Relaxed point defects in TiSnO4 (Cmmm)

Each is one defect in a periodic cell, named by the atoms that it adds and removes. Nearby atoms may have rearranged, and its site needn't be the most stable one. Unless it was free, the lattice is the bulk crystal's, which may come from another functional.

One O vacancy (O51Sn13Ti13, charge +2), loosely relaxed in r2SCAN:
77
Lattice="-6.6187 6.6434 3.0713 3.3094 3.3217 9.214 3.3094 9.9651 0" pbc="T T T"
Sn 0.002 3.558 1.53
O 3.309 8.903 1.536
Sn 0.016 10.006 1.532
O 0.016 5.523 1.552
O 0.003 7.952 1.552
O -0.041 12.061 1.551
O -1.325 3.246 3.029
O 1.317 3.213 3.017
Ti -3.277 9.953 3.022
O -4.69 6.678 3.074
O -1.971 6.66 3.079
O 1.966 6.718 3.084
O -5.292 9.858 3.113
O -1.332 9.981 3.079
O 1.386 10.023 3.063
O -1.979 13.335 3.078
Ti -0.018 13.272 3.073
Ti -0.017 6.723 3.178
Ti 3.308 9.765 3.315
Sn 0.003 3.263 4.592
O 0.013 5.395 4.583
Sn -3.328 6.626 4.609
O 0.009 7.922 4.638
O -3.275 8.702 4.59
Sn 0.027 10.005 4.609
O 3.311 11.148 4.63
O -3.345 11.222 4.597
O 0.002 12.064 4.597
Sn -3.318 13.353 4.621
O 0.005 14.535 4.592
O 3.305 8.639 4.705
Ti -3.285 9.938 6.019
O 1.35 3.311 6.122
O -1.967 6.627 6.14
O -1.344 9.979 6.13
O -1.973 13.334 6.141
Ti 0.009 13.32 6.132
O 1.967 13.293 6.129
O -1.386 16.642 6.136
Ti -0.002 6.61 6.183
O 1.964 6.602 6.159
O 1.361 9.971 6.157
Ti 3.319 9.964 6.303
O -3.302 8.709 7.647
O -3.337 11.187 7.622
O 3.307 4.498 7.652
O 0.004 5.416 7.682
Sn 3.313 6.591 7.69
O 0.016 7.884 7.698
O 3.323 8.707 7.737
Sn 0.001 9.955 7.675
O 3.323 11.246 7.693
O -0.004 12.043 7.663
Sn -3.308 13.217 7.694
Sn 3.319 13.333 7.665
O -0.009 14.534 7.672
Sn -0.007 16.616 7.676
Ti -3.308 9.983 9.061
Ti -0.022 6.681 9.237
O -1.348 9.968 9.203
O 1.352 9.998 9.215
O 5.281 10.042 9.225
O -1.958 13.236 9.224
Ti 0.011 13.246 9.161
O 1.975 13.3 9.205
O 4.691 13.341 9.21
O -1.351 16.579 9.217
O 1.347 16.586 9.216
O 1.989 6.546 9.26
Ti 3.299 10.069 9.286
O 0.022 7.905 10.745
O 0.015 12.042 10.743
Sn -0.01 16.52 10.746
O 0.001 18.599 10.659
Sn -0.005 9.98 10.75
O -0.026 14.497 10.766
Ti -0.001 19.728 12.045

One O vacancy (O51Sn13Ti13, charge +1, atomic moments summing to 0.7 μB), loosely relaxed in r2SCAN:
77
Lattice="-6.6187 6.6434 3.0713 3.3094 3.3217 9.214 3.3094 9.9651 0" pbc="T T T"
Sn -0.001 3.255 1.538
O 3.311 8.885 1.543
Sn 0.017 9.957 1.537
O 0.001 12.044 1.544
O 0.005 5.359 1.553
O 0.006 7.88 1.551
O -5.25 9.961 3.046
Ti -3.297 9.952 3.005
Ti 0.003 13.288 3.033
O -1.367 3.323 3.104
O 1.366 3.311 3.096
O -1.971 6.64 3.08
Ti -0.012 6.634 3.114
O -4.682 6.685 3.076
O 1.967 6.684 3.072
O -1.325 9.966 3.073
O 1.375 10.009 3.074
O -1.978 13.33 3.077
Ti 3.31 9.815 3.276
Sn 0.004 3.302 4.61
O 0.011 5.397 4.602
Sn -3.331 6.638 4.61
O 0.008 7.899 4.61
O -3.311 8.715 4.588
Sn 0.01 9.99 4.617
O -3.309 11.231 4.597
O 3.307 11.184 4.638
O -0.015 12.055 4.622
Sn -3.308 13.353 4.613
O -0.018 14.544 4.617
O 3.306 8.675 4.67
Ti -3.307 9.975 6.021
O 1.354 3.32 6.144
O -1.974 6.64 6.138
O 1.964 6.627 6.145
Ti -0.007 6.663 6.143
O -1.349 9.964 6.139
O -1.974 13.34 6.144
Ti 0.009 13.306 6.097
O 1.968 13.293 6.149
O -1.376 16.66 6.146
O 1.356 9.97 6.155
Ti 3.311 10.029 6.289
O 3.308 4.535 7.671
O -0.009 5.415 7.678
Sn 3.312 6.623 7.677
O -0.011 7.893 7.669
O -3.295 8.716 7.677
O 3.322 8.723 7.713
Sn -0.004 9.964 7.677
O -3.303 11.207 7.65
O 3.317 11.237 7.714
O -0.005 12.04 7.672
Sn -3.308 13.244 7.684
Sn 3.319 13.325 7.683
O -0.004 14.54 7.682
Sn -0.002 16.618 7.686
Ti -3.301 9.981 9.073
Ti 0.01 13.267 9.148
Ti -0.005 6.646 9.198
O 1.945 6.648 9.191
O -1.345 9.97 9.216
O 1.349 9.959 9.217
O 5.276 10.003 9.227
O -1.959 13.264 9.214
O 1.98 13.288 9.216
O 4.686 13.331 9.223
O -1.354 16.6 9.223
O 1.345 16.599 9.219
Ti 3.3 9.922 9.302
O 0.024 12.036 10.739
O 0.007 14.51 10.742
Sn -0.004 16.538 10.747
O 0.001 18.627 10.698
O -0.006 7.897 10.759
Sn -0.002 9.971 10.753
Ti 0.003 19.786 12.081

One O vacancy (O51Sn13Ti13), loosely relaxed in r2SCAN:
77
Lattice="-6.6187 6.6434 3.0713 3.3094 3.3217 9.214 3.3094 9.9651 0" pbc="T T T"
Sn 0 2.521 1.533
O 0.002 7.916 1.547
Sn -0.004 9.964 1.537
O 0.015 12.045 1.544
O 0.01 5.459 1.566
O -1.343 3.295 3.037
O 1.345 3.286 3.03
Ti -3.348 9.978 3.031
Ti 0.048 13.306 3.034
Ti -0.002 6.597 3.051
O -4.675 6.675 3.08
O -1.972 6.655 3.08
O 1.979 6.693 3.077
O -5.271 9.932 3.106
O -1.349 9.978 3.071
O 1.366 10.001 3.073
O -1.967 13.328 3.076
Ti 3.303 9.821 3.25
Sn 0.005 3.347 4.561
O 0.016 5.415 4.606
Sn -3.315 6.64 4.614
O 0.014 7.916 4.634
O -3.324 8.716 4.599
Sn -0.013 9.989 4.608
O -3.297 11.233 4.601
O 3.314 11.208 4.614
O -0.013 12.062 4.616
Sn -3.298 13.338 4.611
O 0.008 14.546 4.603
O -3.307 15.493 4.611
O 3.309 8.692 4.665
Ti -3.348 9.976 6.042
O 1.347 3.348 6.12
O -1.966 6.653 6.145
Ti 0.007 6.699 6.119
O -1.356 9.973 6.148
O 1.35 9.995 6.147
Ti 0.013 13.307 6.108
O 1.967 13.313 6.12
O -1.363 16.64 6.146
O 1.974 6.644 6.169
O -1.97 13.341 6.152
Ti 3.311 10.072 6.282
O -3.329 11.221 7.648
O 3.305 4.553 7.685
O 0.001 5.425 7.676
Sn 3.312 6.673 7.722
O 0.018 7.904 7.685
O -3.301 8.73 7.684
O 3.319 8.747 7.702
Sn -0.004 9.974 7.677
O 3.317 11.276 7.675
O -0.004 12.053 7.672
Sn -3.309 13.268 7.701
Sn 3.313 13.343 7.666
O -0.008 14.541 7.678
Sn 0.008 16.622 7.689
Ti -3.316 10.003 9.097
Ti 0.044 6.649 9.2
O -1.351 9.991 9.213
O 1.344 9.977 9.215
O 5.284 10.011 9.224
O -1.966 13.274 9.235
Ti 0.002 13.269 9.171
O 1.966 13.312 9.207
O 4.676 13.325 9.218
O -1.346 16.612 9.222
O 1.354 16.596 9.22
O 1.972 6.622 9.257
Ti 3.306 9.889 9.338
O 0.016 12.047 10.737
Sn 0.01 16.558 10.749
O -0.005 18.648 10.692
O -0.021 7.907 10.75
Sn -0.002 9.978 10.751
O -0.026 14.519 10.756
Ti -0.003 19.792 12.112

V in place of one Ti atom (O52Sn13Ti12V, charge -1, atomic moments summing to 1.9 μB), loosely relaxed in r2SCAN:
78
Lattice="-6.6187 6.6434 3.0713 3.3094 3.3217 9.214 3.3094 9.9651 0" pbc="T T T"
Sn 0.001 3.327 1.54
O 0.002 5.393 1.539
O -0.003 7.887 1.537
Sn 0.011 9.963 1.528
O 0.001 12.042 1.535
O -0.001 1.277 1.594
Ti -0.002 6.637 3.032
Ti 3.304 9.966 2.978
O -1.351 3.331 3.079
O 1.347 3.329 3.076
V -6.618 6.643 3.07
O -4.653 6.64 3.067
O -1.964 6.637 3.071
O 1.96 6.635 3.077
O -5.273 9.966 3.07
Ti -3.309 9.952 3.129
O -1.342 9.971 3.067
O 1.338 9.964 3.082
O -1.964 13.282 3.07
Ti -0.003 13.286 3.076
Sn -0.002 3.323 4.608
O 0 5.399 4.607
Sn -3.327 6.637 4.597
Sn 3.31 6.645 4.606
O -0.005 7.887 4.603
O -3.306 8.714 4.59
O 3.308 8.714 4.627
Sn -0.005 9.962 4.609
O -3.309 11.211 4.599
O 3.306 11.218 4.626
O 0.004 12.04 4.607
Sn -3.312 13.28 4.609
O -0.003 14.524 4.608
O -3.309 15.33 4.666
O 1.348 3.326 6.133
O -1.966 6.636 6.13
Ti -0.002 6.646 6.122
O 1.96 6.653 6.138
O -1.346 9.965 6.142
O 1.348 9.963 6.142
Ti 3.313 9.967 6.065
O -1.959 13.276 6.145
O -1.346 16.603 6.149
Ti -3.311 9.966 6.219
Ti 0.003 13.281 6.165
O 1.967 13.292 6.152
O 3.311 4.598 7.617
O 0.003 5.403 7.674
Sn 3.313 6.648 7.674
O -0.003 7.888 7.675
O -3.305 8.711 7.657
O 3.311 8.717 7.685
Sn 0.007 9.965 7.675
O -3.306 11.217 7.655
O 3.308 11.214 7.69
O 0.006 12.041 7.678
Sn 3.328 13.29 7.685
O 0.001 14.53 7.676
Sn 0.003 16.606 7.673
Ti 0.005 6.642 9.211
O 1.966 6.645 9.213
O -1.337 9.965 9.2
O 1.344 9.959 9.216
Ti 3.311 9.971 9.157
O 5.275 9.962 9.212
O -1.958 13.293 9.206
O 1.966 13.29 9.211
O 4.654 13.288 9.214
O -1.344 16.6 9.206
O 1.352 16.598 9.203
Ti -3.303 9.961 9.305
Ti 0.004 13.295 9.254
O 0 7.886 10.747
O 0.005 12.041 10.747
O -0.001 14.536 10.741
Sn 0.001 16.602 10.743
O 0.002 18.652 10.689
Sn -0.009 9.964 10.754

V in place of one Ti atom (O128Sn32Ti31V, charge +1), loosely relaxed in r2SCAN:
192
Lattice="0 13.2868 0 0 6.6434 -12.2853 -13.2375 6.6434 0" pbc="T T T"
O -5.274 9.967 -12.282
Ti -3.319 9.965 -12.283
O -1.345 9.986 -12.278
O -11.322 13.277 -12.28
O -8.603 13.279 -12.283
Ti -6.62 13.283 -12.284
O -4.659 13.281 -12.282
O -1.961 13.29 -12.282
Ti 0 13.334 -12.273
O -11.891 16.629 -12.277
Ti -9.917 16.604 -12.283
O -7.963 16.609 -12.282
O -5.266 16.605 -12.282
Ti -3.305 16.603 -12.284
O -1.343 16.604 -12.282
O -11.278 19.932 -12.282
O -8.581 19.924 -12.282
Ti -6.62 19.926 -12.284
O -4.637 19.923 -12.284
O -1.917 19.921 -12.28
O -11.892 23.247 -12.282
Ti -9.929 23.243 -12.284
O -7.969 23.247 -12.282
V -0.001 6.74 -12.239
O -0.001 7.887 -10.885
O -3.3 8.708 -10.755
Sn -0.001 10.02 -10.755
O -9.938 15.35 -10.755
O -0.001 18.724 -10.817
Sn -13.236 23.273 -10.753
Sn -6.624 9.962 -10.747
O -9.938 11.207 -10.748
O -3.305 11.204 -10.743
O -6.627 12.039 -10.748
O -0.001 12.066 -10.744
Sn -9.937 13.276 -10.748
Sn -3.311 13.283 -10.747
O -6.625 14.528 -10.75
O 0 14.545 -10.738
O -3.304 15.362 -10.744
Sn -6.613 16.605 -10.747
O -9.932 17.845 -10.743
O -3.299 17.852 -10.748
O -6.612 18.683 -10.748
Sn -9.928 19.925 -10.747
Sn -3.303 19.921 -10.748
O -6.614 21.171 -10.75
O -9.933 22.004 -10.744
O -1.942 6.645 -9.223
O -1.335 9.929 -9.228
O -7.968 9.962 -9.209
O -5.272 9.958 -9.213
Ti -3.315 9.955 -9.214
O -11.298 13.288 -9.223
O -8.591 13.282 -9.213
Ti -6.619 13.284 -9.212
O -4.657 13.283 -9.212
O -1.961 13.286 -9.211
Ti -0.001 13.28 -9.211
O -11.902 16.571 -9.228
Ti -9.922 16.597 -9.214
O -7.965 16.601 -9.214
O -5.269 16.606 -9.209
Ti -3.308 16.604 -9.212
O -1.336 16.631 -9.215
O -11.278 19.929 -9.212
O -8.583 19.926 -9.212
Ti -6.62 19.927 -9.212
O -4.648 19.926 -9.213
Ti -9.928 23.247 -9.211
O -11.901 23.274 -9.214
Ti -0.001 6.575 -9.12
O -0.001 5.385 -7.691
Sn -3.307 6.64 -7.675
O -6.618 7.884 -7.676
O -0.001 7.862 -7.691
O -3.302 8.712 -7.678
Sn -6.619 9.962 -7.674
Sn 0 9.953 -7.683
O -9.937 11.21 -7.675
O -3.298 11.2 -7.684
O -6.62 12.039 -7.677
O 0 12.034 -7.678
Sn -9.933 13.284 -7.676
Sn -3.309 13.278 -7.676
O -6.622 14.528 -7.676
O 0 14.521 -7.668
O -9.934 15.355 -7.678
O -3.297 15.36 -7.677
Sn -6.618 16.605 -7.675
Sn -0.001 16.58 -7.674
O -9.94 17.843 -7.684
O -3.3 17.853 -7.676
O -6.618 18.683 -7.677
Sn -9.93 19.921 -7.676
O -9.939 22.003 -7.677
O -4.655 6.638 -6.141
O -1.954 6.634 -6.143
Ti -0.001 6.646 -6.072
O -11.898 9.962 -6.139
Ti -9.93 9.962 -6.141
O -7.969 9.963 -6.139
O -5.269 9.962 -6.141
Ti -3.308 9.96 -6.14
O -1.339 9.951 -6.144
O -11.284 13.277 -6.143
O -8.585 13.28 -6.14
Ti -6.619 13.283 -6.14
O -4.654 13.282 -6.141
O -1.958 13.275 -6.139
Ti 0 13.3 -6.149
O -11.899 16.595 -6.143
Ti -9.929 16.603 -6.14
O -7.968 16.606 -6.141
O -5.269 16.606 -6.14
Ti -3.307 16.605 -6.141
O -1.339 16.605 -6.139
O -11.28 19.919 -6.138
O -8.586 19.925 -6.141
Ti -6.621 19.926 -6.14
Sn 0 3.291 -4.597
O -3.297 4.558 -4.597
O -0.001 5.384 -4.594
Sn -3.31 6.635 -4.605
O -6.622 7.884 -4.604
O -0.001 7.872 -4.6
O -9.933 8.715 -4.605
O -3.301 8.715 -4.605
Sn -0.001 9.942 -4.606
Sn -6.618 9.961 -4.604
O -9.94 11.201 -4.596
O -3.299 11.207 -4.606
O -6.618 12.038 -4.603
O -0.001 12.026 -4.578
Sn -9.93 13.279 -4.604
Sn -3.307 13.284 -4.605
O -6.618 14.528 -4.604
O 0 14.506 -4.599
O -9.935 15.358 -4.605
O -3.303 15.359 -4.605
Sn -6.619 16.605 -4.604
O -9.938 17.85 -4.605
O -6.62 18.682 -4.603
Sn -9.932 19.927 -4.604
O -1.334 3.287 -3.051
O -8.591 6.639 -3.066
Ti -6.622 6.64 -3.069
O -4.656 6.639 -3.069
O -1.96 6.639 -3.067
O -11.902 9.93 -3.051
Ti -9.923 9.954 -3.067
O -7.966 9.957 -3.065
O -5.269 9.962 -3.07
Ti -3.307 9.959 -3.069
O -1.338 9.966 -3.068
Ti -0.001 13.197 -3.084
O -11.28 13.282 -3.067
O -8.582 13.282 -3.069
Ti -6.617 13.284 -3.069
O -4.648 13.283 -3.067
O -1.949 13.295 -3.06
O -11.898 16.61 -3.069
Ti -9.929 16.601 -3.069
O -7.967 16.605 -3.069
O -5.271 16.601 -3.066
Ti -3.313 16.599 -3.067
O -11.289 19.937 -3.06
Ti -0.001 6.623 -3.029
O -3.306 4.561 -1.535
O -6.626 5.395 -1.531
O 0 5.407 -1.522
Sn -9.94 6.634 -1.532
Sn -3.312 6.639 -1.532
O -6.624 7.884 -1.531
O 0 7.897 -1.531
O -9.938 8.709 -1.523
O -3.306 8.717 -1.534
Sn -13.236 9.982 -1.518
Sn -6.613 9.962 -1.532
O -9.932 11.202 -1.535
O -3.297 11.208 -1.533
O -6.614 12.039 -1.532
O 0 12.063 -1.503
Sn -9.927 13.28 -1.532
Sn -3.299 13.279 -1.531
O -6.614 14.528 -1.531
O -9.93 15.359 -1.534
O -3.3 15.354 -1.523
Sn -13.236 16.63 -1.527
Sn -6.623 16.605 -1.532
O -9.94 17.85 -1.533
O -0.001 1.218 -1.397

V in place of one Ti atom (O128Sn32Ti31V, atomic moments summing to 1 μB), loosely relaxed in r2SCAN:
192
Lattice="0 13.2868 0 0 6.6434 -12.2853 -13.2375 6.6434 0" pbc="T T T"
V 0 6.644 -12.275
O -5.272 9.963 -12.282
Ti -3.306 9.963 -12.283
O -1.347 9.963 -12.282
O -8.604 13.284 -12.282
Ti -6.624 13.285 -12.283
O -4.66 13.284 -12.283
O -1.966 13.283 -12.283
Ti 0 13.285 -12.282
O -11.89 16.606 -12.282
Ti -9.93 16.609 -12.283
O -7.965 16.607 -12.282
O -5.271 16.606 -12.282
Ti -3.306 16.604 -12.283
O -1.346 16.608 -12.283
O -11.272 19.929 -12.283
O -8.578 19.929 -12.283
Ti -6.615 19.929 -12.283
O -4.635 19.929 -12.282
Ti -9.93 23.249 -12.283
O -11.89 23.252 -12.283
O -7.965 23.25 -12.282
O -3.3 8.713 -10.75
O -9.936 11.212 -10.75
O -6.624 14.529 -10.75
O -9.936 15.358 -10.75
O -3.301 17.855 -10.75
O 0 7.878 -10.749
Sn -6.618 9.964 -10.747
Sn 0.001 9.954 -10.749
O -3.311 11.205 -10.746
O -6.625 12.041 -10.75
O 0.001 12.038 -10.748
Sn -9.94 13.285 -10.747
Sn -3.312 13.284 -10.748
O -0.001 14.533 -10.749
O -3.31 15.363 -10.747
Sn -6.618 16.607 -10.748
Sn 0 16.618 -10.749
O -9.927 17.85 -10.746
O -6.613 18.685 -10.75
O 0.001 18.693 -10.744
Sn -9.926 19.929 -10.748
Sn -3.298 19.927 -10.748
O -6.613 21.173 -10.75
O -9.926 22.008 -10.746
O -1.962 6.642 -9.21
Ti -0.001 6.64 -9.209
Ti -9.929 9.965 -9.21
O -7.964 9.964 -9.213
O -5.272 9.962 -9.212
Ti -3.307 9.96 -9.211
O -1.346 9.958 -9.211
O -11.276 13.286 -9.209
O -8.586 13.285 -9.214
Ti -6.623 13.285 -9.212
O -4.659 13.284 -9.214
O -1.966 13.283 -9.214
Ti -0.001 13.285 -9.213
O -11.891 16.603 -9.211
Ti -9.929 16.605 -9.211
O -7.964 16.606 -9.213
O -5.273 16.607 -9.213
Ti -3.307 16.606 -9.211
O -1.346 16.611 -9.211
O -11.273 19.93 -9.214
O -8.578 19.929 -9.214
Ti -6.615 19.929 -9.212
O -4.652 19.929 -9.215
O -11.891 23.255 -9.211
O 0 5.396 -7.674
Sn -3.311 6.639 -7.675
O -6.617 7.886 -7.677
O -0.001 7.887 -7.673
O -3.311 8.716 -7.675
Sn -6.618 9.964 -7.676
Sn 0.001 9.964 -7.675
O -9.926 11.209 -7.676
O -3.31 11.205 -7.677
O -6.621 12.041 -7.677
O 0 12.039 -7.68
Sn -9.927 13.286 -7.675
Sn -3.312 13.283 -7.679
O -6.621 14.53 -7.677
O 0 14.531 -7.68
O -9.925 15.362 -7.676
O -3.31 15.362 -7.678
Sn -6.619 16.607 -7.677
Sn 0 16.606 -7.676
O -9.927 17.851 -7.678
O -3.312 17.851 -7.676
O -6.617 18.684 -7.677
Sn -9.927 19.929 -7.679
O -9.927 22.007 -7.677
Ti -6.619 6.642 -6.14
O -4.657 6.641 -6.139
O -1.965 6.64 -6.139
Ti 0 6.642 -6.139
O -11.89 9.965 -6.141
Ti -9.928 9.964 -6.14
O -7.963 9.964 -6.14
O -5.273 9.963 -6.14
Ti -3.309 9.962 -6.14
O -1.347 9.961 -6.14
O -11.273 13.286 -6.14
O -8.581 13.285 -6.139
Ti -6.619 13.285 -6.14
O -4.657 13.284 -6.143
O -1.966 13.284 -6.142
Ti 0 13.286 -6.137
O -11.89 16.605 -6.14
Ti -9.928 16.607 -6.14
O -7.963 16.608 -6.14
O -5.274 16.606 -6.14
Ti -3.309 16.606 -6.141
O -1.347 16.608 -6.141
O -11.272 19.929 -6.142
O -8.58 19.929 -6.143
Sn 0 3.319 -4.605
O -3.311 4.563 -4.604
O 0 5.397 -4.604
Sn -3.31 6.64 -4.603
O -6.62 7.886 -4.604
O 0 7.885 -4.603
O -9.926 8.719 -4.605
O -3.31 8.718 -4.603
Sn -6.618 9.964 -4.602
Sn 0 9.964 -4.604
O -9.927 11.208 -4.603
O -3.31 11.207 -4.605
O -6.617 12.041 -4.604
O 0.001 12.038 -4.614
Sn -9.928 13.285 -4.603
Sn -3.314 13.283 -4.607
O -6.618 14.53 -4.604
O 0 14.532 -4.618
O -9.926 15.363 -4.604
O -3.31 15.361 -4.606
Sn -6.618 16.607 -4.603
O -9.927 17.852 -4.605
O -6.62 18.684 -4.604
Sn -9.924 19.929 -4.607
O -1.346 3.318 -3.069
O -8.585 6.641 -3.066
Ti -6.623 6.642 -3.069
O -4.659 6.641 -3.068
O -1.965 6.64 -3.067
Ti -0.001 6.64 -3.066
O -11.891 9.962 -3.069
Ti -9.93 9.963 -3.07
O -7.964 9.963 -3.067
O -5.272 9.963 -3.067
Ti -3.307 9.962 -3.07
O -1.346 9.963 -3.07
O -11.273 13.286 -3.067
O -8.579 13.286 -3.068
Ti -6.615 13.285 -3.069
O -4.653 13.285 -3.066
O -1.965 13.284 -3.072
Ti -0.001 13.282 -3.055
O -11.89 16.607 -3.069
Ti -9.929 16.608 -3.07
O -7.964 16.607 -3.067
O -5.272 16.606 -3.067
Ti -3.307 16.605 -3.07
O -11.273 19.929 -3.073
O 0 1.237 -1.538
Sn 0.001 3.31 -1.531
O -3.311 4.562 -1.534
O -6.625 5.398 -1.531
O 0 5.394 -1.532
Sn -9.938 6.641 -1.533
Sn -3.312 6.64 -1.533
O -6.624 7.885 -1.531
O -0.001 7.888 -1.532
O -9.935 8.714 -1.53
O -3.31 8.719 -1.533
Sn -6.618 9.964 -1.531
Sn 0 9.971 -1.532
O -9.927 11.207 -1.533
O -3.302 11.211 -1.531
O -6.614 12.042 -1.531
O 0 12.045 -1.544
Sn -9.926 13.285 -1.533
Sn -3.3 13.283 -1.532
O -6.613 14.53 -1.531
O -9.926 15.364 -1.533
O -3.302 15.357 -1.53
Sn -6.618 16.607 -1.532
O -9.935 17.855 -1.531
O -11.322 6.641 0.001
O -1.915 13.284 0.001

Pd in place of one Ti atom (O52PdSn13Ti12, charge -2), loosely relaxed in r2SCAN:
78
Lattice="-6.6187 6.6434 3.0713 3.3094 3.3217 9.214 3.3094 9.9651 0" pbc="T T T"
O 0.013 5.437 1.524
O -0.011 7.898 1.55
Sn 0.008 9.972 1.544
Sn 0 3.414 1.56
O 0.013 12.039 1.579
O -0.004 1.474 2.001
Ti 0.001 6.705 3.048
Ti 3.312 10.027 3.033
O -1.371 3.467 3.108
O 1.362 3.462 3.099
O -4.593 6.631 3.07
O -1.95 6.625 3.074
O 1.966 6.64 3.07
O -5.278 9.931 3.089
O 1.327 9.935 3.097
Ti -3.309 9.954 3.144
O -1.353 9.951 3.073
O -1.964 13.31 3.055
Ti 0.006 13.259 3.09
Pd -3.304 16.603 3.074
Sn -0.004 3.317 4.609
O 0.009 5.405 4.626
Sn -3.317 6.642 4.613
O -0.004 7.887 4.604
O -3.306 8.72 4.606
Sn 0.001 9.959 4.61
O -3.303 11.236 4.562
O 0.013 12.034 4.578
Sn -3.309 13.336 4.596
O -0.019 14.526 4.638
O 3.284 8.688 4.653
O 3.32 11.217 4.713
O -3.311 15.368 4.7
O 1.336 3.338 6.122
O -1.949 6.628 6.133
Ti 0.011 6.58 6.123
O 1.972 6.643 6.147
Ti 3.33 9.912 6.086
O -1.337 9.976 6.133
O -1.963 13.273 6.136
O 1.958 13.286 6.148
O 1.347 9.935 6.151
Ti -3.318 10.005 6.202
Ti -0.001 13.333 6.168
O -1.327 16.569 6.165
O 3.317 4.548 7.585
O 0.026 5.385 7.646
O -3.312 8.697 7.575
O -3.272 11.228 7.632
Sn 3.317 6.579 7.686
O -0.003 7.875 7.704
O 3.313 8.677 7.724
Sn 0.01 9.95 7.674
O 3.313 11.194 7.68
O 0.013 12.024 7.677
Sn -3.304 13.278 7.679
Sn 3.321 13.271 7.671
O 0.002 14.506 7.659
Sn 0.016 16.594 7.673
Ti 3.317 9.961 9.146
O 1.975 6.6 9.23
Ti 0.005 6.653 9.203
O -1.317 9.976 9.187
O 1.361 9.961 9.213
O 5.288 9.984 9.195
Ti 0.007 13.202 9.244
O -1.954 13.275 9.215
O 1.959 13.286 9.212
O 4.6 13.28 9.215
O 1.381 16.445 9.176
O -1.35 16.457 9.187
Ti -3.303 9.889 9.254
O 0.025 18.44 10.291
O -0.004 7.873 10.704
Sn -0.001 9.939 10.744
O 0.019 12.014 10.737
Sn 0.012 16.495 10.726
O -0.004 14.474 10.759

Pd in place of one Ti atom (O52PdSn13Ti12), loosely relaxed in r2SCAN:
78
Lattice="-6.6187 6.6434 3.0713 3.3094 3.3217 9.214 3.3094 9.9651 0" pbc="T T T"
Pd -0.001 0.003 0.002
Sn -0.001 3.314 1.527
O -0.007 5.392 1.526
O -0.008 7.885 1.535
Sn 0.008 9.962 1.542
O -0.012 12.045 1.537
O 0.008 1.246 1.583
O -1.352 3.313 3.061
O 1.344 3.322 3.062
O -4.642 6.636 3.068
O -1.982 6.648 3.067
Ti -0.007 6.649 3.122
O 1.956 6.639 3.067
O -5.27 9.962 3.062
Ti -3.306 9.965 3.064
O -1.349 9.965 3.069
O 1.337 9.971 3.082
Ti 3.312 9.959 3.128
O -1.964 13.304 3.069
Ti -0.003 13.288 3.089
Sn -0.009 3.32 4.593
O -0.01 5.396 4.593
Sn -3.317 6.648 4.612
Sn 3.31 6.647 4.601
O -0.003 7.887 4.601
O -3.308 8.726 4.601
O 3.311 8.714 4.608
Sn -0.005 9.967 4.607
O -3.309 11.216 4.595
O 3.309 11.211 4.609
O -0.008 12.046 4.604
Sn -3.315 13.296 4.602
O 0.01 14.533 4.609
O -3.317 15.361 4.652
O 1.338 3.331 6.12
O -1.958 6.648 6.138
O 1.964 6.632 6.135
Ti -3.312 9.974 6.126
O -1.349 9.966 6.138
O 1.349 9.965 6.135
O -1.963 13.292 6.136
Ti 0.005 13.295 6.148
O 1.961 13.285 6.135
Ti -0.002 6.638 6.183
Ti 3.315 9.968 6.2
O -1.336 16.605 6.155
O 3.317 4.57 7.625
O -0.011 5.399 7.672
Sn 3.312 6.641 7.671
O 0.008 7.885 7.669
O -3.308 8.721 7.664
O 3.308 8.715 7.676
Sn 0.006 9.967 7.667
O -3.307 11.216 7.66
O 3.307 11.21 7.668
O 0.005 12.044 7.675
Sn 3.316 13.284 7.663
O 0.009 14.533 7.678
Sn 0.01 16.608 7.679
Ti 0.002 6.643 9.246
O 1.963 6.628 9.205
Ti -3.314 9.962 9.179
O -1.338 9.961 9.195
O 1.344 9.965 9.206
O 5.266 9.969 9.21
O -1.957 13.284 9.206
Ti 0.008 13.284 9.212
O 1.983 13.283 9.21
O 4.64 13.294 9.21
O -1.339 16.609 9.212
O 1.349 16.62 9.215
Ti 3.3 9.956 9.273
O 0.009 7.888 10.741
Sn -0.007 9.967 10.739
O 0.007 12.045 10.737
O 0.006 14.533 10.743
O -0.008 18.681 10.695
Sn -0.002 16.608 10.752
